Relaxed surfaces of VO2 (C2/m)

Miller indices refer to the conventional cell with roughly a = 13.9 Å, b = 2.9 Å, c = 4.6 Å, beta = 92.9°. A slab's termination, or an adsorbate's site, needn't be the most stable one. Unless it was free, the lattice is the bulk crystal's, which may come from another functional.

A (20-1) slab (18 O and 9 V atoms, net moment 9 μB), relaxed in r2SCAN:
27
Lattice="2.9784 0 0 1.4892 8.331 0 0 0 24.5005" pbc="T T F"
O 2.875 7.965 7.197
O 2.923 4.16 7.546
O 2.925 1.765 7.981
V 1.434 3.014 8.08
V 4.223 8.176 8.181
O 1.433 6.297 8.751
V 2.919 5.218 9.189
O 1.438 3.794 9.583
O 1.513 0.124 9.666
O 2.959 5.54 10.972
O 2.942 1.715 11.279
V 1.316 0.516 11.377
O 1.516 7.629 11.888
V 1.483 5.72 12.243
O 1.451 3.812 12.598
V 3.14 2.594 13.109
O 1.514 1.395 13.207
O 2.986 5.901 13.513
O 2.943 2.986 14.82
O 1.529 7.647 14.903
V 3.026 6.223 15.297
O 1.534 5.144 15.735
V 1.723 3.265 16.304
V 0.044 0.096 16.405
O 1.531 1.345 16.505
O 3.022 7.281 16.94
O 3.07 3.476 17.289

A (10-1) slab (60 O and 30 V atoms, net moment 30 μB), relaxed in r2SCAN with the first 36 atoms held:
90
Lattice="5.9568 0 0 0 14.2827 0 0 0 26.5562" pbc="T T F"
V 1.489 5.387 11.634
V 4.468 5.387 11.634
O 0 9.355 11.642
O 2.978 9.355 11.642
O 0 1.754 11.758
O 2.978 1.754 11.758
O 1.489 7.148 11.93
O 4.468 7.148 11.93
V 1.489 10.447 12.246
V 4.468 10.447 12.246
O 1.489 13.746 12.562
O 4.468 13.746 12.562
O 0 4.857 12.734
O 2.978 4.857 12.734
V 1.489 1.224 12.858
V 4.468 1.224 12.858
O 0 11.539 12.851
O 2.978 11.539 12.851
O 1.489 2.875 13.822
O 4.468 2.875 13.822
V 0 13.19 13.815
V 2.978 13.19 13.815
O 1.489 9.557 13.939
O 4.468 9.557 13.939
O 0 0.668 14.11
O 2.978 0.668 14.11
V 0 3.967 14.427
V 2.978 3.967 14.427
O 0 7.266 14.743
O 2.978 7.266 14.743
O 1.489 12.66 14.915
O 4.468 12.66 14.915
O 1.489 5.059 15.031
O 4.468 5.059 15.031
V 0 9.027 15.039
V 2.978 9.027 15.039
O 5.813 8.576 7.055
O 3.031 8.173 7.229
O 2.962 0.378 7.335
O 5.882 0.383 7.509
V 4.351 8.96 7.939
V 1.476 9.084 7.972
O 1.477 12.516 8.229
V 4.208 0.094 8.329
O 3.028 10.296 8.316
O 4.515 12.544 8.292
O 0.054 10.293 8.639
V 1.168 14.255 8.624
O 4.402 1.722 9.265
O 1.505 1.768 9.255
V 5.923 11.815 9.401
V 2.973 12 9.449
O 4.463 8.159 9.527
O 1.488 8.182 9.559
O 2.992 13.778 9.738
O 0.155 13.806 9.898
V 2.96 2.621 10.211
V 5.94 2.606 10.171
O 2.987 5.936 10.396
O 5.95 5.943 10.386
O 4.468 3.779 10.522
O 1.494 3.778 10.573
O 1.55 11.406 10.552
O 4.43 11.404 10.555
V 0.012 7.703 10.726
V 2.959 7.707 10.731
V 4.497 6.71 15.969
O 0.002 3.018 16.1
O 2.978 3.027 16.127
O 5.949 10.657 16.096
V 1.51 6.647 16.167
O 2.979 10.649 16.17
O 1.489 8.469 16.296
O 4.463 8.47 16.291
V 1.484 11.806 16.486
V 4.471 11.811 16.486
O 1.466 0.526 16.805
O 4.493 0.527 16.804
O 0.083 6.225 17.026
O 2.914 6.234 17.033
V 1.489 2.194 17.061
V 4.47 2.194 17.059
O 2.978 12.691 17.446
O 0 12.598 17.483
V 0.001 0.081 18.241
O 2.979 1.922 18.315
O 0 1.999 18.305
V 2.978 0.018 18.421
O 1.573 14.078 19.327
O 4.383 14.077 19.326

A (001) slab (18 O and 9 V atoms, net moment 9 μB), relaxed in r2SCAN with the first 9 atoms held:
27
Lattice="2.9784 0 0 1.4892 6.8373 0 0 0 27.8271" pbc="T T F"
O 1.489 5.316 11.836
O 2.978 2.888 11.867
V 2.978 4.463 12.709
V 1.489 1.961 12.877
O 2.978 1.108 13.75
O 1.489 3.536 13.718
O 2.978 5.72 14.149
V 1.489 6.562 15.07
O 1.489 0.566 15.992
O 1.489 5.271 7.335
O 2.978 2.916 7.408
V 2.978 4.708 8.131
V 1.489 2.251 8.491
O 2.978 1.172 9.1
O 1.489 3.686 9.353
O 2.978 5.867 9.54
V 1.489 6.702 10.532
O 1.489 0.721 11.402
O 2.978 2.885 16.312
O 1.489 5.269 16.48
V 1.489 2.053 17.098
V 2.978 4.539 17.494
O 2.978 1.209 18.243
O 1.489 3.514 18.26
O 2.978 5.733 18.84
V 2.978 0.11 19.556
O 1.489 0.539 20.495
